Relaxed structures from a DFT study of an O vacancy near the interface of SiO2 on the polar faces of 4H-SiC (model 3)

They can include metastable forms and reference structures, such as a clean host or a free molecule. Learned potentials proposed many of the starting structures, and made any amorphous part.

A periodic cell (C182H16O123Si238), relaxed in HSE06:
559
Lattice="10.6704 11.089 0 -11.524 11.089 0 -0.2774 0.1456 26.3739" pbc="T T T"
C 4.113 4.492 0.625
C 3.299 7.487 0.615
C 3.692 15.583 0.599
C 2.833 18.581 0.595
C -0.981 3.001 0.736
C -5.599 9.65 0.685
C 5.474 9.61 0.706
C -0.392 11.131 0.746
C 7.568 11.849 0.676
C -3.495 11.872 0.671
C -6.506 12.613 0.712
C 4.586 12.602 0.714
C 1.522 13.266 0.749
C -1.402 14.097 0.736
C -4.401 14.845 0.696
C 6.708 14.84 0.667
C 0.72 16.307 0.749
C 0.014 0.048 0.759
C 1.943 2.177 0.755
C 1.149 5.215 0.756
C -1.807 5.957 0.807
C -4.79 6.709 0.763
C 6.304 6.7 0.803
C 0.336 8.163 0.802
C -2.589 8.963 0.827
C 8.487 8.969 0.82
C -8.707 10.411 0.83
C 2.406 10.406 0.841
C -2.238 17.051 0.801
C -0.109 19.258 0.797
Si -7.822 13.836 1.248
Si 3.278 13.837 1.237
Si 0.715 3.491 1.345
Si -2.257 4.232 1.328
Si 2.861 5.741 1.272
Si -6.094 7.942 1.301
Si -6.927 10.884 1.287
Si 4.176 10.872 1.302
Si -1.756 12.347 1.277
Si 9.315 12.34 1.272
Si -4.796 13.108 1.32
Si 6.296 13.104 1.313
Si 0.293 14.583 1.34
Si -2.685 15.326 1.331
Si -5.686 16.061 1.328
Si 5.42 16.064 1.296
Si 2.433 16.829 1.264
Si -0.11 6.448 1.379
Si -3.074 7.195 1.363
Si 5.006 7.925 1.364
Si 2.033 8.651 1.381
Si -0.87 9.435 1.414
Si -3.926 10.176 1.367
Si 7.145 10.162 1.377
Si -0.541 17.54 1.374
Si -3.505 18.284 1.368
Si 1.586 19.749 1.38
Si -1.316 20.528 1.41
Si -9.917 11.63 1.626
Si 1.191 11.629 1.623
C 0.737 3.493 3.236
C -2.251 4.23 3.221
C 2.878 5.726 3.187
C -3.088 7.209 3.242
C -6.095 7.939 3.198
C 5.005 7.93 3.241
C -3.936 10.157 3.239
C -6.94 10.883 3.2
C 4.16 10.881 3.211
C -1.799 12.359 3.2
C 9.286 12.357 3.199
C -4.803 13.103 3.206
C 6.291 13.105 3.202
C -7.812 13.845 3.173
C 3.288 13.848 3.165
C 0.314 14.583 3.231
C -2.676 15.32 3.222
C -5.673 16.06 3.213
C 5.427 16.064 3.189
C 2.452 16.817 3.176
C -3.513 18.298 3.248
C -0.103 6.454 3.26
C 2.037 8.662 3.268
C -0.924 9.42 3.289
C 7.152 10.152 3.25
C -0.531 17.543 3.256
C 1.603 19.753 3.264
C -1.36 20.508 3.286
C -9.921 11.627 3.415
C 1.182 11.627 3.413
Si 2.449 3.997 3.832
Si -3.528 5.468 3.84
Si -4.381 8.428 3.849
Si -5.231 11.379 3.847
Si -3.09 13.592 3.838
Si 8.002 13.592 3.838
Si -6.096 14.336 3.827
Si 5.002 14.341 3.817
Si 2.026 15.088 3.826
Si -3.955 16.557 3.847
Si 4.152 17.3 3.826
Si 0.297 1.788 3.906
Si -0.541 4.731 3.864
Si 4.575 6.204 3.851
Si 1.605 6.94 3.877
Si -1.377 7.691 3.884
Si 6.719 8.425 3.869
Si -7.363 9.165 3.861
Si 3.736 9.164 3.878
Si 0.763 9.881 3.949
Si -2.223 10.647 3.873
Si 8.866 10.646 3.874
Si 5.866 11.381 3.853
Si -8.191 12.132 3.888
Si 2.911 12.134 3.888
Si -0.121 12.878 3.906
Si -0.965 15.82 3.862
Si 1.177 18.029 3.87
Si -1.804 18.78 3.886
Si 0.329 20.971 3.946
C 2.456 3.997 5.735
C -3.525 5.471 5.734
C 4.58 6.21 5.742
C -4.381 8.425 5.741
C -5.229 11.378 5.739
C 5.869 11.38 5.745
C -3.091 13.596 5.735
C 8.004 13.597 5.736
C -6.087 14.339 5.724
C 5.01 14.343 5.717
C 2.031 15.088 5.729
C -3.951 16.56 5.74
C 4.156 17.303 5.724
C 0.313 1.785 5.785
C -0.531 4.737 5.756
C 1.607 6.948 5.768
C -1.382 7.693 5.772
C 6.718 8.423 5.756
C -7.363 9.17 5.754
C 3.734 9.171 5.767
C 0.757 9.898 5.82
C -2.233 10.644 5.763
C 8.863 10.644 5.766
C -8.202 12.131 5.772
C 2.898 12.132 5.772
C -0.11 12.874 5.785
C -0.956 15.825 5.754
C 1.181 18.037 5.761
C -1.808 18.781 5.774
C 0.327 20.987 5.818
Si -4.804 13.106 6.348
Si 6.292 13.109 6.348
Si 5.434 16.07 6.346
Si 0.752 3.511 6.385
Si -2.238 4.24 6.356
Si 2.881 5.716 6.38
Si -0.099 6.462 6.389
Si -3.094 7.197 6.365
Si -6.088 7.933 6.367
Si 5.01 7.931 6.378
Si 2.036 8.666 6.415
Si -0.957 9.412 6.412
Si -3.945 10.145 6.368
Si 7.152 10.146 6.374
Si -6.931 10.89 6.381
Si 4.167 10.892 6.386
Si -9.92 11.639 6.403
Si 1.181 11.64 6.404
Si -1.814 12.37 6.381
Si 9.28 12.37 6.383
Si -7.788 13.859 6.37
Si 3.311 13.861 6.366
Si 0.328 14.6 6.382
Si -2.663 15.328 6.357
Si -5.662 16.066 6.354
Si 2.458 16.808 6.371
Si -0.525 17.551 6.388
Si -3.519 18.285 6.372
Si 1.61 19.755 6.407
Si -1.386 20.501 6.413
C -2.227 4.247 8.236
C -3.085 7.201 8.248
C -4.805 13.105 8.229
C 6.292 13.107 8.23
C -7.794 13.86 8.249
C 3.305 13.861 8.246
C -2.653 15.334 8.236
C -5.663 16.071 8.237
C 5.434 16.073 8.231
C 0.759 3.512 8.273
C 2.88 5.722 8.268
C -0.092 6.474 8.278
C -6.09 7.932 8.255
C 5.007 7.931 8.263
C 2.033 8.673 8.301
C -0.954 9.418 8.301
C -3.942 10.138 8.254
C 7.155 10.139 8.259
C -6.937 10.89 8.261
C 4.161 10.891 8.265
C -9.922 11.642 8.296
C 1.177 11.642 8.296
C -1.809 12.367 8.255
C 9.287 12.367 8.257
C 0.334 14.601 8.27
C 2.455 16.812 8.26
C -0.518 17.563 8.276
C -3.511 18.289 8.253
C 1.606 19.763 8.295
C -1.381 20.507 8.302
Si -3.942 3.752 8.83
Si -4.368 14.839 8.831
Si 2.038 2.282 8.917
Si -0.952 3.002 8.872
Si 4.15 4.487 8.887
Si 1.178 5.238 8.913
Si -1.799 5.978 8.877
Si -4.79 6.711 8.861
Si 6.307 6.71 8.867
Si 3.304 7.436 8.924
Si 0.328 8.195 8.946
Si -2.655 8.914 8.916
Si -5.654 9.656 8.879
Si 5.444 9.656 8.884
Si -8.642 10.401 8.913
Si 2.457 10.401 8.917
Si -0.536 11.145 8.928
Si 10.56 11.146 8.929
Si -3.516 11.869 8.857
Si 7.58 11.87 8.859
Si -6.523 12.624 8.867
Si 4.575 12.625 8.868
Si 1.613 13.371 8.915
Si -1.378 14.09 8.87
Si 3.724 15.577 8.882
Si 0.753 16.327 8.908
Si -2.224 17.066 8.878
Si 2.878 18.526 8.917
Si -0.098 19.284 8.943
Si -3.082 20.003 8.92
C -0.949 2.993 10.749
C -3.935 3.756 10.691
C -4.78 6.717 10.736
C -3.521 11.859 10.726
C 7.576 11.859 10.729
C -6.532 12.625 10.749
C 4.566 12.626 10.749
C -1.375 14.082 10.747
C -4.361 14.844 10.692
C -5.206 17.805 10.741
C -0.115 0.067 10.838
C 4.143 4.49 10.778
C 1.175 5.244 10.81
C -1.778 5.986 10.761
C 3.298 7.434 10.831
C -2.642 8.906 10.828
C -5.656 9.652 10.761
C 5.442 9.651 10.766
C -8.644 10.409 10.806
C 2.455 10.408 10.809
C -0.541 11.156 10.836
C -9.48 13.38 10.824
C 1.618 13.38 10.821
C 3.717 15.58 10.773
C 0.749 16.333 10.805
C -2.205 17.073 10.76
C 2.871 18.524 10.825
C -3.068 19.994 10.831
C 0.336 8.213 10.864
C -0.09 19.301 10.861
Si -2.216 4.249 11.302
Si -5.224 4.988 11.293
Si -4.803 13.111 11.271
Si 6.294 13.112 11.272
Si -2.643 15.337 11.301
Si -5.65 16.075 11.296
Si 0.737 3.52 11.407
Si -3.075 7.16 11.428
Si -6.074 7.922 11.379
Si 5.023 7.92 11.384
Si -3.943 10.14 11.377
Si 7.154 10.14 11.38
Si -6.927 10.894 11.383
Si 4.173 10.894 11.386
Si -9.919 11.652 11.434
Si 1.179 11.652 11.432
Si -1.858 12.384 11.42
Si 9.238 12.384 11.421
Si 0.312 14.608 11.403
Si -3.5 18.248 11.43
Si 2.871 5.705 11.473
Si -0.086 6.482 11.461
Si -9.048 8.7 11.486
Si 2.05 8.7 11.491
Si -0.949 9.441 11.51
Si -7.764 13.871 11.464
Si 3.334 13.871 11.46
Si 2.444 16.794 11.466
Si -0.513 17.569 11.457
Si -1.374 20.529 11.51
C -2.186 4.264 13.123
C -5.241 4.996 13.105
C -4.808 13.092 13.078
C 6.29 13.094 13.079
C -2.613 15.351 13.122
C -5.667 16.083 13.108
C -6.068 7.891 13.249
C -3.956 10.117 13.25
C 0.708 3.53 13.286
C 5.031 7.888 13.256
C 7.143 10.116 13.253
C -6.907 10.892 13.266
C 4.196 10.892 13.269
C -9.918 11.69 13.317
C 1.181 11.688 13.313
C -1.913 12.4 13.344
C 9.183 12.399 13.346
C 0.283 14.617 13.282
C 2.866 5.686 13.432
C -0.058 6.5 13.38
C -3.069 7.113 13.352
C -9.014 8.733 13.421
C 2.085 8.733 13.426
C -7.728 13.88 13.442
C 3.371 13.881 13.437
C 2.437 16.774 13.423
C -0.487 17.585 13.374
C -3.495 18.2 13.353
C -0.942 9.471 13.47
C -1.365 20.557 13.469
Si 0.237 1.808 13.834
Si -2.816 2.665 13.844
Si -4.355 8.36 13.827
Si 6.744 8.358 13.83
Si -5.199 11.43 13.758
Si 5.904 11.432 13.765
Si -0.187 12.896 13.83
Si -3.242 13.752 13.842
Si 4.206 17.239 13.842
Si -0.583 4.775 13.885
Si -3.561 5.273 13.863
Si 4.636 6.146 13.851
Si -8.163 12.124 13.91
Si 2.936 12.123 13.905
Si -5.874 14.398 13.872
Si 5.223 14.4 13.87
Si -1.008 15.86 13.881
Si -3.987 16.36 13.864
Si 2.389 3.924 14.032
Si 1.655 7.009 14.037
Si -1.383 7.694 14.004
Si -7.238 9.17 13.951
Si 3.862 9.171 13.955
Si -2.32 10.672 13.986
Si 8.781 10.668 13.985
Si 1.964 15.012 14.026
Si 1.224 18.096 14.025
Si -1.808 18.78 14.003
Si -10.287 10.005 14.063
Si 0.81 10.005 14.059
C -3.936 3.74 15.084
C -4.36 14.826 15.084
O 0.081 1.889 15.444
O -5.075 11.653 15.372
O 6.044 11.66 15.379
O -0.335 12.971 15.441
O -0.886 4.863 15.517
O 4.865 5.944 15.46
O -6.246 5.961 15.451
H -1.405 7.667 15.486
O -4.384 8.262 15.451
O 6.719 8.26 15.454
O -8.102 11.949 15.533
O 2.999 11.946 15.527
O -1.307 15.935 15.514
H -1.827 18.75 15.485
O -6.861 9.149 15.581
O 4.244 9.152 15.584
O -2.64 10.693 15.62
O 8.47 10.676 15.619
O 2.045 3.65 15.662
O 1.786 7.214 15.676
O -10.076 10.262 15.708
O 1.019 10.259 15.703
O 1.627 14.734 15.657
O 1.343 18.299 15.662
H -3.934 3.735 16.168
H -4.356 14.819 16.168
Si -3.989 11.113 16.436
Si 7.13 11.107 16.441
Si 1.004 2.671 16.508
Si -5.538 8.752 16.473
Si 5.566 8.751 16.476
Si 0.593 13.749 16.503
Si -9.126 11.281 16.589
Si 1.977 11.272 16.579
Si 4.288 17.15 17.045
Si -0.574 4.921 17.101
Si 4.73 6.05 17.055
Si -0.994 15.986 17.098
Si 1.887 6.775 17.232
Si 1.444 17.868 17.217
O -4.791 9.956 17.26
O 6.314 9.957 17.262
O 1.281 12.548 17.318
O -9.829 12.559 17.322
O -3.627 12.3 17.448
O 0 3.46 17.5
O 0.611 5.894 17.502
O 3.198 5.885 17.48
O -5.87 7.539 17.487
O 5.232 7.536 17.486
O 7.528 12.284 17.453
O -0.408 14.533 17.5
O 0.177 16.976 17.497
O 2.758 16.988 17.474
O 5.084 15.949 17.744
O -8.369 10.574 17.816
O 2.735 10.552 17.796
O -5.991 15.95 17.772
O -1.748 5.553 18.03
O -2.172 16.586 18.038
O 1.867 7.855 18.439
O 1.413 18.966 18.403
Si -3.911 12.756 18.949
Si 7.218 12.791 18.932
O 6.645 14.299 18.942
O -4.449 14.278 19.009
Si -5.763 15.204 19.185
Si 5.327 15.207 19.152
Si -8.493 10.565 19.43
Si 2.609 10.57 19.408
Si -1.871 17.376 19.45
O -0.982 18.748 19.427
Si -1.439 6.315 19.457
O -0.53 7.674 19.478
O -7.019 14.28 19.616
O 4.079 14.28 19.6
Si 0.973 8.245 19.746
O -5.002 11.795 19.678
O 6.131 11.828 19.66
Si 0.512 19.33 19.712
O -9.911 9.851 19.837
O 1.198 9.858 19.831
O -2.514 12.637 19.757
O 8.599 12.75 19.777
O -7.24 9.646 19.917
O 3.872 9.675 19.914
O -2.885 6.73 20.031
O 2.644 12.072 20.027
O -3.321 17.811 19.984
O -8.44 12.061 20.075
O -5.083 5.248 20.268
O -0.656 5.203 20.35
O -5.51 16.341 20.301
O -1.116 16.291 20.399
O 5.918 7.911 20.458
O -5.194 7.883 20.554
Si 3.431 13.306 20.729
Si -4.3 6.558 20.784
Si -7.653 13.311 20.759
Si -4.725 17.678 20.75
Si -6.3 8.963 21.046
Si 4.856 9.001 21.003
O 1.469 7.703 21.207
O 0.962 18.734 21.159
Si -5.236 11.722 21.291
Si 5.878 11.76 21.268
Si -2.431 12.706 21.363
Si 8.643 12.833 21.385
O 4.59 12.646 21.646
O -5.497 10.193 21.746
O 5.675 10.217 21.702
O -6.481 12.668 21.675
O -8.553 14.223 21.74
O 2.51 14.189 21.711
O -1.599 3.217 21.838
Si -0.695 4.546 21.82
O -1.962 14.171 21.785
Si -1.148 15.551 21.832
O -1.43 11.608 21.984
O 9.645 11.75 22.025
O -3.905 12.352 21.959
O 7.165 12.456 21.952
O -7.275 8.18 22.056
O 3.937 8.224 22.072
O 2.405 16.83 22.102
O 2.872 5.789 22.155
Si 2.589 7.377 22.335
O -4.404 17.505 22.329
Si 2.06 18.402 22.301
O 0.753 4.236 22.423
O -3.988 6.283 22.354
O 0.304 15.292 22.457
Si 2.348 4.33 22.627
Si 1.905 15.381 22.613
O -1.42 5.616 22.771
O -1.953 16.504 22.833
O -2.265 9.489 23.293
O 8.671 9.647 23.271
Si -2.851 5.897 23.425
Si -1.592 10.958 23.446
Si -3.306 17.088 23.428
Si 9.414 11.073 23.468
O 2.234 7.786 23.898
O 1.588 18.723 23.855
O -0.125 11.022 24.121
O -11.315 11.056 24.149
O 2.708 4.231 24.216
O 2.328 15.282 24.188
O -2.82 18.377 24.252
O -3.222 4.68 24.401
O -2.602 7.155 24.387
O -2.543 11.788 24.439
Si -3.506 19.804 24.422
O 6.414 8.513 24.523
O -4.66 8.706 24.508
Si -3.052 8.676 24.45
O 8.464 11.919 24.453
O -3.904 16.109 24.534
O 4.901 15.353 24.595
O -7.158 9.147 24.706
O 5.856 10.947 24.701
O -5.212 11.182 24.702
O 6.453 13.394 24.71
O -4.242 13.568 24.674
O -6.288 15.094 24.658
O 4.163 6.386 24.793
O 3.627 17.532 24.772
Si 3.927 4.812 25.135
Si -7.947 7.765 25.06
Si 3.399 7.814 25.097
Si 3.504 15.947 25.107
Si 5.26 9.486 25.211
Si -5.737 9.724 25.203
Si 7.027 11.985 25.202
Si -3.937 12.087 25.192
Si 6.328 14.909 25.181
Si -4.783 14.962 25.221
Si -10.737 11.486 25.581
Si 0.406 11.467 25.57
O 1.345 1.963 25.73
O 0.941 13.039 25.724
O -2.532 9.346 25.815
O 8.481 9.401 25.802
O 1.77 10.543 25.794
O -9.389 10.55 25.797
H -1.227 3.177 26.013
H 0.82 5.357 26.032
H -5.045 6.863 26.043
H -6.779 12.745 25.989
H 4.317 12.721 25.99
H -1.648 14.27 26.012
H 0.385 16.446 26.026
H -2.055 6.124 26.093
H 6.042 6.848 26.083
H 0.065 8.318 26.079
H -2.491 17.223 26.085
H -0.387 19.414 26.075
